Relaxed point defects in RbAgZrS3 (Cmcm)

Each is one defect in a periodic cell, named by the atoms that it adds and removes. Nearby atoms may have rearranged, and its site needn't be the most stable one. Unless it was free, the lattice is the bulk crystal's, which may come from another functional.

S in place of one Rb atom (Ag10Rb9S31Zr10, charge -1), relaxed in r2SCAN:
60
Lattice="0 0 10.1496 -9.6492 -7.419 0 9.6492 -7.419 0" pbc="T T T"
Zr -5.761 -7.25 0.166
S -0.009 -9.234 0.331
S 3.933 -9.209 0.322
S -1.897 -1.681 0.31
S 2.011 -1.625 0.285
S -3.839 -9.081 0.36
Rb -2.082 -11.23 2.536
Rb 1.943 -11.184 2.546
Ag 3.885 -8.2 2.542
Ag -7.738 -8.08 2.517
Ag 7.758 -8.128 2.538
S 1.859 -6.749 2.547
S 5.761 -6.494 2.544
S -5.781 -6.4 2.501
S -0.863 -4.607 2.538
Rb 3.228 -3.91 2.534
S -0.003 -13.855 2.554
Ag -0.181 -8.266 2.566
Ag -4.129 -8.215 2.58
S -1.831 -6.403 2.56
Rb -3.827 -3.714 2.555
S 0.022 -9.224 4.795
S -3.801 -9.129 4.752
S 3.94 -9.146 4.792
S -1.907 -1.608 4.8
S 1.935 -1.625 4.756
Zr 0.007 -14.72 4.889
Zr 1.962 -7.436 4.91
Zr 5.82 -7.316 4.881
Zr -1.847 -7.435 5.152
Zr -5.758 -7.4 5.262
S -1.929 -12.992 5.41
S 1.993 -13.025 5.415
S -3.807 -5.665 5.404
S 0.046 -5.742 5.424
S 3.829 -5.655 5.405
Rb -3.884 -11.028 7.641
Rb 0.013 -11.046 7.632
Rb 3.939 -11.021 7.626
S -5.754 -8.281 7.587
S -1.923 -8.347 7.627
S 5.811 -8.273 7.624
Ag 0.054 -6.783 7.61
Ag -3.819 -6.655 7.621
Ag 3.806 -6.697 7.61
Ag -7.673 -6.638 7.619
Ag 7.738 -6.639 7.597
Rb -1.866 -3.575 7.63
Rb 1.917 -3.58 7.579
S 0.029 -0.839 7.634
S 1.977 -8.425 7.653
S -1.929 -13.066 9.824
S 1.932 -13.013 9.815
S 0.066 -5.76 9.811
S 3.843 -5.709 9.839
S -3.761 -5.627 9.818
Zr 1.957 -7.526 10.004
Zr 5.817 -7.473 9.973
Zr -1.856 -7.443 10.047
Zr 0.007 -0.019 9.989

S in place of one Rb atom (Ag10Rb9S31Zr10, charge -3), loosely relaxed in r2SCAN:
60
Lattice="0 0 10.1496 -9.6492 -7.419 0 9.6492 -7.419 0" pbc="T T T"
Zr -5.739 -7.408 0.03
Zr -1.877 -7.324 0.2
S 3.958 -9.255 0.305
S -0.005 -9.234 0.327
S -3.941 -9.121 0.327
S -1.909 -1.665 0.297
S 1.911 -1.648 0.313
Rb -2.19 -11.32 2.519
Rb 1.979 -11.215 2.532
Ag 3.971 -8.303 2.548
Ag -7.699 -8.038 2.54
S 1.848 -6.965 2.531
S -5.665 -6.546 2.539
S 5.74 -6.535 2.547
S -1.526 -6.072 2.535
S -0.611 -4.204 2.532
S -0.021 -13.843 2.551
Ag -0.547 -8.443 2.576
Ag 7.78 -8.171 2.552
Ag -3.425 -8.117 2.558
Rb 2.883 -3.988 2.561
Rb -3.751 -3.785 2.558
S 0.045 -9.259 4.793
S 3.987 -9.192 4.819
S -3.985 -9.147 4.75
S -1.903 -1.589 4.837
S 1.861 -1.6 4.789
Zr -0.006 -14.659 4.909
Zr 1.904 -7.49 4.942
Zr 5.792 -7.34 4.9
Zr -1.881 -7.373 4.968
Zr -5.747 -7.404 5.069
S -1.965 -12.964 5.419
S 1.938 -12.975 5.402
S 0.125 -5.729 5.429
S 3.825 -5.674 5.403
S -3.818 -5.639 5.388
Rb 3.952 -11.075 7.624
Rb -0.052 -10.982 7.641
Rb -3.899 -10.938 7.625
S 2.024 -8.479 7.649
S -1.921 -8.291 7.565
S 5.8 -8.289 7.628
S -5.815 -8.21 7.615
Ag 0.156 -6.824 7.598
Ag -3.81 -6.68 7.621
Ag 3.807 -6.681 7.621
Ag -7.761 -6.585 7.609
Ag 7.695 -6.618 7.598
Rb -1.837 -3.631 7.627
Rb 1.937 -3.559 7.615
S -0.007 -0.827 7.64
S -1.964 -13.049 9.823
S 1.908 -13.026 9.844
S 0.147 -5.738 9.781
S -3.827 -5.629 9.844
S 3.838 -5.726 9.867
Zr -0.006 -14.817 9.992
Zr 1.896 -7.553 10.027
Zr 5.786 -7.498 9.989

S in place of one Ag atom (Ag9Rb10S31Zr10, charge +3), loosely relaxed in r2SCAN:
60
Lattice="0 0 10.1496 -9.6492 -7.419 0 9.6492 -7.419 0" pbc="T T T"
Zr -5.8 -7.376 0.134
Zr 5.801 -7.369 0.149
Zr -0.002 -14.747 0.18
S 0.003 -9.155 0.178
S -3.855 -9.18 0.273
S 3.861 -9.177 0.275
S -1.938 -1.691 0.33
S 1.938 -1.693 0.329
S 0.001 -13.929 2.52
Rb -1.955 -11.27 2.462
Rb 1.958 -11.272 2.459
Ag -3.922 -8.217 2.507
Ag 3.914 -8.211 2.508
Ag -7.664 -8.085 2.545
Ag 7.666 -8.085 2.546
S -1.632 -6.945 2.533
S 1.634 -6.937 2.533
S -5.709 -6.501 2.515
S 5.709 -6.498 2.512
Rb -3.819 -3.775 2.489
Rb -0.002 -3.756 2.479
Rb 3.817 -3.778 2.484
S 0.003 -8.207 2.763
S 0.003 -8.986 4.693
S -1.928 -1.764 4.726
S 1.933 -1.761 4.726
S -3.82 -9.126 4.76
S 3.823 -9.128 4.758
Zr -5.884 -7.491 5.201
Zr 5.885 -7.498 5.217
Zr -2.115 -7.298 5.242
Zr 2.121 -7.298 5.241
S 0.003 -5.672 5.328
Zr 0 -0.024 5.258
S -1.93 -13.102 5.37
S 1.931 -13.1 5.368
S -3.869 -5.606 5.371
S 3.878 -5.61 5.37
S -1.925 -8.333 7.515
S 1.93 -8.333 7.515
Ag 0.002 -6.62 7.548
Rb -3.887 -11.027 7.613
Rb 3.889 -11.029 7.616
S -5.753 -8.257 7.587
S 5.759 -8.266 7.586
Ag -7.701 -6.674 7.598
Ag 7.704 -6.675 7.601
Ag -3.85 -6.607 7.621
Ag 3.858 -6.61 7.619
Rb -1.912 -3.527 7.643
Rb 1.922 -3.524 7.64
S 0.002 -0.86 7.59
Rb 0.001 -11.131 7.654
S -1.956 -13.066 9.807
S 1.96 -13.069 9.807
S 0.003 -5.748 9.811
Zr -1.927 -7.529 9.9
Zr 1.931 -7.528 9.899
S -3.727 -5.709 9.879
S 3.733 -5.707 9.873

S in place of one Ag atom (Ag9Rb10S31Zr10, charge +1), loosely relaxed in r2SCAN:
60
Lattice="0 0 10.1496 -9.6492 -7.419 0 9.6492 -7.419 0" pbc="T T T"
Zr -0.018 -14.756 0.148
Zr -5.781 -7.389 0.13
Zr -1.935 -7.299 0.135
S -3.836 -9.123 0.239
S -0.064 -9.085 0.175
Zr 5.759 -7.333 0.161
S 3.881 -9.148 0.299
S -1.954 -1.681 0.305
S 1.91 -1.705 0.286
Rb 2.179 -11.435 2.39
Rb -1.893 -11.201 2.435
S -0.017 -13.924 2.494
Ag -3.717 -8.178 2.479
Ag -7.737 -8.132 2.514
Ag 3.891 -8.101 2.518
Ag 7.666 -8.11 2.531
S -5.726 -6.617 2.494
S -1.821 -6.581 2.505
S 5.752 -6.46 2.515
Rb -3.8 -3.836 2.481
Rb 0.007 -3.815 2.486
Rb 3.857 -3.741 2.504
S 1.486 -7.098 2.588
S 0.461 -8.884 2.922
S 3.841 -9.153 4.737
S -3.863 -9.122 4.713
S -1.956 -1.764 4.716
S 1.898 -1.771 4.71
S -0.071 -9.012 4.906
Zr -5.841 -7.503 5.197
Zr 5.844 -7.494 5.215
Zr 2.066 -7.377 5.243
Zr -2.078 -7.235 5.165
Zr -0.001 -0.036 5.225
S 1.901 -13.112 5.34
S 0.041 -5.642 5.347
S -1.951 -13.107 5.35
S -3.978 -5.588 5.366
S 3.848 -5.635 5.365
S -1.905 -8.239 7.47
Rb -3.834 -10.965 7.561
Rb 3.868 -11.024 7.601
S -5.778 -8.295 7.558
S 1.965 -8.316 7.581
S 5.755 -8.25 7.582
Ag -7.72 -6.694 7.561
Ag -3.841 -6.653 7.582
Ag 7.712 -6.654 7.588
Ag 0.049 -6.618 7.567
Ag 3.851 -6.583 7.638
Rb -1.941 -3.562 7.624
Rb 1.921 -3.545 7.605
S -0.022 -0.878 7.567
Rb -0.006 -11.056 7.66
S -1.96 -13.056 9.793
S 1.936 -13.089 9.762
S 0.057 -5.652 9.8
S -3.87 -5.63 9.789
S 3.743 -5.673 9.896
Zr 1.859 -7.532 9.993

S in place of one Ag atom (Ag9Rb10S31Zr10, charge +2, atomic moments summing to 0.6 μB), loosely relaxed in r2SCAN:
60
Lattice="0 0 10.1496 -9.6492 -7.419 0 9.6492 -7.419 0" pbc="T T T"
Zr -5.799 -7.359 0.149
Zr 5.804 -7.359 0.148
Zr 0.001 -14.746 0.175
S 0.001 -9.168 0.224
S -3.879 -9.174 0.275
S 3.881 -9.174 0.275
S -1.926 -1.693 0.314
S 1.929 -1.692 0.314
S 0.001 -13.921 2.512
Rb -1.911 -11.202 2.458
Rb 1.914 -11.202 2.46
Ag -3.961 -8.217 2.513
Ag 3.96 -8.214 2.513
Ag -7.689 -8.107 2.537
Ag 7.693 -8.108 2.537
S -1.814 -6.743 2.495
S 1.816 -6.741 2.495
S -5.751 -6.489 2.502
S 5.754 -6.491 2.502
Rb -3.808 -3.815 2.486
Rb 0.001 -3.791 2.482
Rb 3.812 -3.817 2.487
S -0.001 -7.897 2.913
S -3.829 -9.156 4.747
S 3.833 -9.155 4.747
S 0 -9.145 4.696
S -1.925 -1.776 4.719
S 1.928 -1.774 4.72
Zr -5.863 -7.509 5.215
Zr 5.87 -7.51 5.215
Zr -2.07 -7.346 5.212
Zr 2.074 -7.347 5.212
Zr 0.001 -0.031 5.245
S -1.931 -13.111 5.362
S 1.934 -13.113 5.361
S -3.869 -5.653 5.371
S 0.002 -5.687 5.368
S 3.873 -5.656 5.37
S -1.934 -8.344 7.535
S 1.936 -8.343 7.535
Rb -3.888 -11.04 7.602
Rb 3.89 -11.039 7.603
S -5.772 -8.283 7.578
S 5.777 -8.284 7.578
Ag -7.712 -6.673 7.595
Ag 0 -6.675 7.572
Ag 7.716 -6.672 7.595
Ag -3.84 -6.647 7.61
Ag 3.845 -6.649 7.609
Rb -1.913 -3.556 7.631
Rb 1.915 -3.557 7.632
S 0.002 -0.873 7.578
Rb 0.001 -11.096 7.666
S -1.945 -13.06 9.799
S 1.948 -13.061 9.799
S -3.758 -5.705 9.845
S 0.001 -5.732 9.801
S 3.763 -5.706 9.845
Zr -1.911 -7.532 9.961
Zr 1.914 -7.531 9.962

S in place of one Zr atom (Ag10Rb10S31Zr9, charge -2), loosely relaxed in r2SCAN:
60
Lattice="0 0 10.1496 -9.6492 -7.419 0 9.6492 -7.419 0" pbc="T T T"
Zr 5.737 -7.072 0.129
S 7.209 -9.284 0.319
S -3.7 -9.184 0.349
S 3.871 -9.109 0.315
S 0.042 -9.2 0.369
S 2.489 -1.936 0.45
Rb 1.954 -11.254 2.417
Rb -1.913 -11.223 2.426
Ag -7.759 -8.058 2.439
S -0.021 -13.845 2.507
Ag -3.867 -8.086 2.519
Ag 3.851 -8.124 2.534
Ag 7.685 -8.078 2.458
S 5.764 -6.43 2.547
Rb 0.062 -3.76 2.472
Ag 0.025 -8.134 2.551
S -5.779 -6.458 2.634
S -1.893 -6.48 2.586
S 1.933 -6.474 2.597
Rb -3.874 -3.821 2.646
Rb 3.927 -3.774 2.671
Zr 0.002 -14.603 4.742
S -3.86 -9.106 4.746
S 3.855 -9.134 4.745
S -1.865 -1.646 4.729
S 1.852 -1.633 4.743
S 0.014 -9.123 4.776
Zr -1.92 -7.339 4.906
Zr 1.941 -7.35 4.91
Zr -5.822 -7.355 4.966
Zr 5.814 -7.427 5.257
S 3.869 -5.65 5.44
S -3.833 -5.641 5.44
S 0.013 -5.626 5.415
S 1.913 -13.068 5.547
S -1.962 -13.041 5.457
Rb 3.912 -11.024 7.609
Rb -3.926 -10.943 7.593
S -1.887 -8.339 7.598
S 1.951 -8.338 7.612
S 5.818 -8.257 7.566
S -5.849 -8.245 7.573
Ag 8.011 -6.77 7.612
Ag -3.85 -6.735 7.624
Ag 0.043 -6.683 7.6
Rb -2.015 -3.727 7.557
Ag -8.158 -6.847 7.719
Ag 3.892 -6.668 7.652
Rb 1.986 -3.602 7.696
Rb 0.027 -11.071 7.774
S -0.134 -1.298 8.025
S 2.28 -12.965 9.703
S -2.242 -12.886 9.657
S -3.705 -5.695 9.836
S 0.02 -5.727 9.836
S 3.668 -5.611 9.84
Zr -1.939 -7.498 9.949
Zr 1.925 -7.517 9.96
Zr -5.824 -7.399 9.974
S -0.36 -1.555 10.054

S in place of one Zr atom (Ag10Rb10S31Zr9, charge -4), relaxed in r2SCAN:
60
Lattice="0 0 10.1496 -9.6492 -7.419 0 9.6492 -7.419 0" pbc="T T T"
S -0.726 -2.129 0.135
S -3.689 -9.214 0.335
S 3.762 -9.158 0.335
S 6.804 -9.541 0.361
S 0.022 -9.241 0.354
S 2.474 -1.952 0.387
Ag -7.937 -7.978 2.22
Ag 7.646 -7.982 2.271
Rb 1.934 -11.277 2.448
Rb -1.952 -11.254 2.532
Ag 0.01 -8.161 2.528
Ag -3.825 -8.096 2.497
Ag 3.848 -8.121 2.531
S 5.696 -6.401 2.538
S -0.072 -13.786 2.605
S -5.757 -6.511 2.555
S -1.873 -6.468 2.583
S 1.917 -6.483 2.556
Rb 3.909 -3.745 2.585
Rb 0.082 -3.758 2.733
Rb -3.954 -3.842 2.766
S -2.03 -1.632 4.54
S 2.03 -1.623 4.575
S -3.794 -9.11 4.727
S 0.018 -9.119 4.766
S 3.843 -9.075 4.771
Zr -5.786 -7.361 4.938
Zr -1.88 -7.339 4.894
Zr 1.984 -7.317 4.885
Zr 0.076 -14.621 4.987
Zr 5.913 -7.25 4.95
S -3.773 -5.634 5.442
S 0.01 -5.617 5.444
S 3.768 -5.55 5.395
S -1.964 -13.034 5.536
S 2.053 -13.018 5.506
S -0.196 -0.888 7.153
Rb -3.976 -10.994 7.507
S -5.793 -8.248 7.533
S 5.872 -8.027 7.516
Rb -1.992 -3.494 7.549
Rb 4.014 -10.93 7.645
S -1.875 -8.373 7.586
S 1.902 -8.376 7.59
Ag -3.8 -6.71 7.616
Ag 0.009 -6.656 7.619
Ag 3.755 -6.658 7.561
Rb -0.045 -11.181 7.72
Rb 1.801 -3.42 7.698
Ag -8.038 -6.853 7.814
Ag 8.922 -7.164 9.514
S -2.344 -12.784 9.621
S 2.358 -12.925 9.689
S -3.669 -5.716 9.833
S 3.687 -5.658 9.789
Zr -1.909 -7.524 9.928
Zr 1.921 -7.532 9.935
Zr 5.771 -7.229 9.888
S 0.023 -5.749 9.863
Zr -5.786 -7.442 9.999

S in place of one Zr atom (Ag10Rb10S31Zr9, charge -3, atomic moments summing to 0.7 μB), loosely relaxed in r2SCAN:
60
Lattice="0 0 10.1496 -9.6492 -7.419 0 9.6492 -7.419 0" pbc="T T T"
S 6.987 -9.431 0.441
S -3.703 -9.223 0.35
S 0.016 -9.238 0.381
S 3.798 -9.147 0.382
S 2.436 -1.915 0.391
Ag -7.821 -7.973 2.328
Rb 1.921 -11.289 2.441
Ag 7.601 -7.956 2.391
Ag -3.81 -8.096 2.503
Ag 0.013 -8.145 2.545
Rb 0.032 -3.709 2.523
S -0.074 -13.839 2.576
Rb -1.93 -11.231 2.612
Ag 3.851 -8.107 2.572
S -5.746 -6.483 2.566
S -1.882 -6.454 2.594
S 1.91 -6.463 2.593
S 5.694 -6.364 2.631
Rb 3.887 -3.725 2.615
Rb -3.956 -3.833 2.744
S -2.037 -1.658 4.597
S 1.984 -1.648 4.59
S -3.823 -9.103 4.734
S 0.014 -9.104 4.782
S 3.844 -9.078 4.805
Zr 0.003 -14.658 4.886
Zr -5.826 -7.345 4.922
Zr -1.923 -7.326 4.906
Zr 1.944 -7.301 4.913
Zr 5.849 -7.298 4.989
S -3.816 -5.624 5.444
S -0.001 -5.604 5.436
S 1.97 -13.047 5.474
S 3.794 -5.579 5.454
S -1.923 -13.125 5.627
S 0.082 -1.14 7.093
Rb -3.92 -10.988 7.545
S -5.785 -8.241 7.533
Rb -1.965 -3.579 7.541
Rb 4.004 -10.95 7.641
S -1.883 -8.362 7.597
S 1.915 -8.374 7.63
S 5.903 -8.083 7.621
Ag -3.798 -6.703 7.622
Ag 0.024 -6.673 7.608
Ag 3.803 -6.688 7.619
Rb 0.002 -11.132 7.743
Ag -7.982 -6.828 7.782
Rb 1.954 -3.577 7.759
Ag 8.518 -7.143 8.558
S 2.37 -12.914 9.689
S -2.333 -12.821 9.745
S -3.676 -5.691 9.835
S 3.675 -5.654 9.839
Zr -1.947 -7.523 9.946
S 0.024 -5.752 9.857
Zr 1.898 -7.549 9.973
Zr -5.795 -7.433 9.973
Zr 5.705 -7.198 9.982
S -0.672 -1.81 10.058

Rb in place of one S atom (Ag10Rb11S29Zr10, charge +1), loosely relaxed in r2SCAN:
60
Lattice="0 0 10.1496 -9.6492 -7.419 0 9.6492 -7.419 0" pbc="T T T"
Zr -1.936 -7.362 0.14
Zr 5.883 -7.366 0.159
Zr 1.969 -7.34 0.167
S 0.015 -9.153 0.318
S -3.862 -9.133 0.303
S 3.918 -9.075 0.34
S -2.025 -1.866 0.34
S 2.034 -1.882 0.371
Rb 0 -12.648 2.474
Rb 2.431 -10.796 2.549
Ag -8.307 -8.166 2.534
Ag 8.304 -8.164 2.507
Ag -0.01 -8.147 2.535
Ag -4.163 -7.97 2.466
S -1.988 -6.587 2.51
S 1.977 -6.581 2.535
S 6.127 -6.518 2.495
Rb -0.006 -3.959 2.533
Rb -3.795 -3.861 2.51
Rb 3.791 -3.864 2.535
Rb -2.435 -10.802 2.596
Ag 4.142 -7.96 2.568
S -6.13 -6.512 2.556
S -0.007 -9.206 4.726
S -3.947 -9.08 4.701
S 3.899 -9.135 4.74
S -2.032 -1.873 4.677
S 2.026 -1.856 4.706
Zr -5.882 -7.355 4.89
Zr -1.962 -7.454 5.228
Zr -0.013 -0.393 5.197
S -1.796 -13.245 5.318
S 1.724 -13.213 5.343
Zr 1.94 -7.476 5.256
Zr 5.843 -7.495 5.264
S -3.897 -5.68 5.37
S -0.001 -5.724 5.385
S 3.906 -5.722 5.381
Rb -3.846 -11.022 7.573
Rb 0.001 -11.002 7.599
Rb 3.847 -11.017 7.615
S -5.864 -8.299 7.591
S -1.97 -8.31 7.574
S 1.965 -8.309 7.606
S 5.873 -8.292 7.613
Ag -7.876 -6.713 7.596
Ag -3.92 -6.695 7.591
Ag -0.007 -6.738 7.609
Ag 3.923 -6.705 7.622
Ag 7.888 -6.712 7.585
Rb -2.011 -3.71 7.583
Rb 2.012 -3.716 7.613
S 0.005 -1.186 7.591
S -1.727 -13.23 9.843
S -3.933 -5.702 9.823
S 0.005 -5.676 9.806
S 3.924 -5.662 9.831
S 1.801 -13.261 9.867
Zr -5.835 -7.507 9.934
Zr 0.017 -0.41 9.981

Rb in place of one S atom (Ag10Rb11S29Zr10, charge +3), loosely relaxed in r2SCAN:
60
Lattice="0 0 10.1496 -9.6492 -7.419 0 9.6492 -7.419 0" pbc="T T T"
Rb -0.009 -10.196 0.029
Zr -2.302 -7.026 0.105
Zr 2.314 -7.026 0.105
S -3.742 -9.076 0.319
S 3.742 -9.087 0.321
S -1.909 -1.799 0.355
S 1.912 -1.807 0.358
Ag -7.742 -8.149 2.547
Ag 7.743 -8.146 2.546
S -2.06 -6.403 2.467
S 2.061 -6.405 2.467
S 0.001 -13.918 2.593
Ag -3.81 -8.208 2.593
Ag 3.811 -8.21 2.594
S -5.773 -6.595 2.564
S 5.773 -6.596 2.564
Rb -3.89 -3.756 2.619
Rb 0.002 -3.799 2.551
Rb 3.89 -3.758 2.616
Ag 0 -7.622 2.674
Rb -2.09 -11.334 2.833
Rb 2.089 -11.334 2.83
S 0.001 -9.162 4.544
S -3.858 -9.194 4.799
S 3.857 -9.197 4.799
S -1.924 -1.757 4.762
S 1.927 -1.758 4.763
Zr -5.798 -7.423 4.926
Zr 5.798 -7.426 4.927
Zr 0.002 -0.012 4.91
Zr -1.955 -7.508 5.323
Zr 1.957 -7.508 5.324
S -1.964 -13.157 5.444
S 1.965 -13.154 5.443
S 0.001 -5.755 5.36
S -3.812 -5.739 5.418
S 3.814 -5.739 5.417
Rb 0.002 -11.124 6.95
Rb -3.875 -11.017 7.564
Rb 3.874 -11.016 7.564
Ag -3.884 -6.712 7.638
Ag 0.001 -6.664 7.588
Ag 3.888 -6.712 7.636
Rb -1.909 -3.595 7.557
Rb 1.912 -3.594 7.558
S -5.808 -8.329 7.692
S -1.914 -8.336 7.719
S 1.916 -8.336 7.721
S 5.811 -8.332 7.692
Ag -7.706 -6.688 7.669
Ag 7.709 -6.691 7.67
S 0.002 -0.889 7.656
S -4.089 -5.499 9.787
S 4.091 -5.493 9.782
S -1.89 -13.096 9.882
S 1.892 -13.083 9.877
S 0.004 -5.925 9.898
Zr -5.947 -7.517 10.046
Zr 5.936 -7.519 10.046
Zr 0.007 -0.083 9.991

Rb in place of one S atom (Ag10Rb11S29Zr10, charge +2, atomic moments summing to 0.6 μB), relaxed in r2SCAN:
60
Lattice="0 0 10.1496 -9.6492 -7.419 0 9.6492 -7.419 0" pbc="T T T"
Zr -1.928 -7.375 0.138
Zr 5.853 -7.338 0.148
Zr 1.958 -7.353 0.167
S 0.015 -9.158 0.324
S -3.887 -9.136 0.303
S 3.94 -9.074 0.337
S -1.967 -1.841 0.334
S 1.969 -1.86 0.36
Rb 0 -12.742 2.486
Rb 2.397 -10.791 2.542
Ag -8.21 -8.259 2.532
Ag 8.207 -8.254 2.51
Ag -0.007 -8.134 2.538
Ag -4.175 -7.982 2.466
S -2.002 -6.602 2.509
S 1.993 -6.595 2.536
S 6.136 -6.513 2.494
Rb -0.005 -4.005 2.537
Rb -3.8 -3.87 2.505
Rb 3.798 -3.87 2.535
Rb -2.397 -10.793 2.591
Ag 4.158 -7.972 2.566
S -6.139 -6.514 2.553
S -0.006 -9.206 4.726
S -3.963 -9.079 4.703
S 3.919 -9.136 4.738
S -1.97 -1.851 4.685
S 1.969 -1.835 4.712
Zr -5.85 -7.33 4.904
Zr -1.949 -7.463 5.227
S -1.79 -13.234 5.313
S 1.723 -13.2 5.339
Zr 1.935 -7.483 5.255
Zr 5.818 -7.473 5.262
Zr -0.008 -0.351 5.273
S -3.901 -5.675 5.367
S 0.001 -5.731 5.388
S 3.914 -5.719 5.386
Rb -3.856 -11.004 7.572
Rb -0.001 -10.979 7.603
Rb 3.854 -10.999 7.62
S -5.886 -8.301 7.593
S -1.981 -8.303 7.577
S 1.972 -8.305 7.61
S 5.89 -8.294 7.607
Ag -0.007 -6.751 7.613
Ag -7.849 -6.673 7.596
Ag -3.95 -6.703 7.581
Ag 3.941 -6.714 7.624
Ag 7.859 -6.671 7.586
Rb -2.003 -3.736 7.589
Rb 2.003 -3.739 7.612
S 0.002 -1.175 7.59
S -1.724 -13.211 9.846
S -3.938 -5.703 9.813
S 0.004 -5.685 9.808
S 3.927 -5.659 9.828
S 1.794 -13.247 9.872
Zr -5.811 -7.484 9.94
Zr 0.012 -0.362 9.905

Ag in place of one S atom (Ag11Rb10S29Zr10, charge +1), relaxed in r2SCAN:
60
Lattice="0 0 10.1496 -9.6492 -7.419 0 9.6492 -7.419 0" pbc="T T T"
Zr -5.821 -7.374 0.163
Zr -1.963 -7.333 0.177
S 3.851 -9.159 0.34
S -3.895 -9.117 0.326
S -0.051 -9.132 0.334
S 1.943 -1.787 0.263
S -1.957 -1.774 0.421
Rb -1.961 -11.139 2.545
Rb 2.057 -10.938 2.518
Ag -7.742 -8.439 2.526
Ag -3.998 -8.098 2.546
Ag -0.036 -8.081 2.54
Ag 3.98 -8.052 2.523
S -5.965 -6.528 2.51
S -2.001 -6.514 2.517
Rb -0.039 -3.885 2.54
Rb 3.929 -3.897 2.535
Rb -3.873 -3.801 2.532
Ag 0.46 -13.627 2.567
Ag 8.191 -8.008 2.553
S 5.966 -6.556 2.55
S 1.946 -6.516 2.553
S -3.891 -9.177 4.733
S 0.02 -9.136 4.739
S 3.864 -9.102 4.743
S -1.97 -1.769 4.686
S 1.922 -1.82 4.784
Zr 5.806 -7.354 4.887
Zr 1.931 -7.335 4.895
Zr -5.801 -7.494 5.242
Zr -0.04 -0.182 5.238
S 1.82 -13.174 5.296
Zr -1.945 -7.464 5.255
S -1.845 -13.134 5.377
S -3.913 -5.707 5.377
S -0.047 -5.675 5.402
S 3.891 -5.652 5.404
Rb -3.887 -10.997 7.612
Rb -0.032 -10.973 7.607
Rb 3.837 -10.997 7.617
S -5.881 -8.261 7.602
S -1.971 -8.304 7.588
S 1.933 -8.3 7.629
S 5.836 -8.324 7.631
Ag -3.915 -6.681 7.613
Ag -0.019 -6.7 7.611
Ag 3.909 -6.708 7.602
Ag 7.763 -6.661 7.615
Ag -7.835 -6.614 7.602
Rb -1.972 -3.655 7.635
Rb 1.949 -3.682 7.593
S -0.024 -1.004 7.621
S 0.007 -5.672 9.819
S 3.88 -5.71 9.83
S -3.923 -5.647 9.821
S -1.892 -13.152 9.86
S 1.779 -13.133 9.893
Zr 1.911 -7.462 9.964
Zr 5.783 -7.482 9.977
Zr -0.053 -0.16 9.997

Ag in place of one S atom (Ag11Rb10S29Zr10, charge +2, atomic moments summing to 0.6 μB), relaxed in r2SCAN:
60
Lattice="0 0 10.1496 -9.6492 -7.419 0 9.6492 -7.419 0" pbc="T T T"
Zr -5.788 -7.371 0.041
Zr 5.767 -7.354 0.143
Zr -1.956 -7.307 0.159
Zr 1.906 -7.307 0.175
S 1.919 -1.768 0.237
S -3.907 -9.105 0.295
S -0.029 -9.073 0.315
S 3.851 -9.089 0.315
S -1.941 -1.742 0.378
Ag 0.842 -13.862 2.497
Rb -1.904 -11.153 2.507
Rb 2.001 -10.889 2.505
Ag -7.298 -8.666 2.514
Ag -4.075 -8.111 2.519
Ag -0.071 -8.047 2.541
Ag 3.964 -8.042 2.54
Ag 8.179 -7.93 2.486
S 5.971 -6.566 2.503
S -5.997 -6.457 2.455
S -2.053 -6.521 2.516
S 1.931 -6.508 2.526
Rb 4.032 -4.022 2.535
Rb -0.043 -3.864 2.524
Rb -3.881 -3.777 2.504
S -1.944 -1.743 4.598
S -3.925 -9.154 4.717
S 3.84 -9.153 4.72
S -0.034 -9.145 4.725
S 1.891 -1.791 4.769
S 1.766 -13.164 5.217
Zr -5.795 -7.458 5.189
Zr 5.746 -7.47 5.216
Zr -1.954 -7.439 5.236
Zr -0.08 -0.153 5.234
S -1.89 -13.152 5.32
Zr 1.896 -7.455 5.257
S -3.934 -5.676 5.349
S -0.035 -5.686 5.39
S 3.873 -5.7 5.392
Rb -3.918 -10.967 7.584
Rb 3.823 -10.966 7.596
Rb -0.06 -10.928 7.592
S -2.002 -8.274 7.586
S 1.92 -8.271 7.603
S 5.843 -8.318 7.572
S -5.918 -8.196 7.585
Ag -0.047 -6.693 7.619
Ag 3.919 -6.71 7.616
Ag -7.862 -6.552 7.553
Ag -3.936 -6.645 7.587
Ag 7.739 -6.628 7.577
Rb -1.982 -3.657 7.573
Rb 1.949 -3.687 7.589
S -0.034 -1 7.566
S -1.854 -13.132 9.826
S -3.927 -5.621 9.797
S -0.032 -5.62 9.809
S 3.884 -5.637 9.802
S 1.743 -13.133 9.88
Zr -0.062 -0.156 9.897
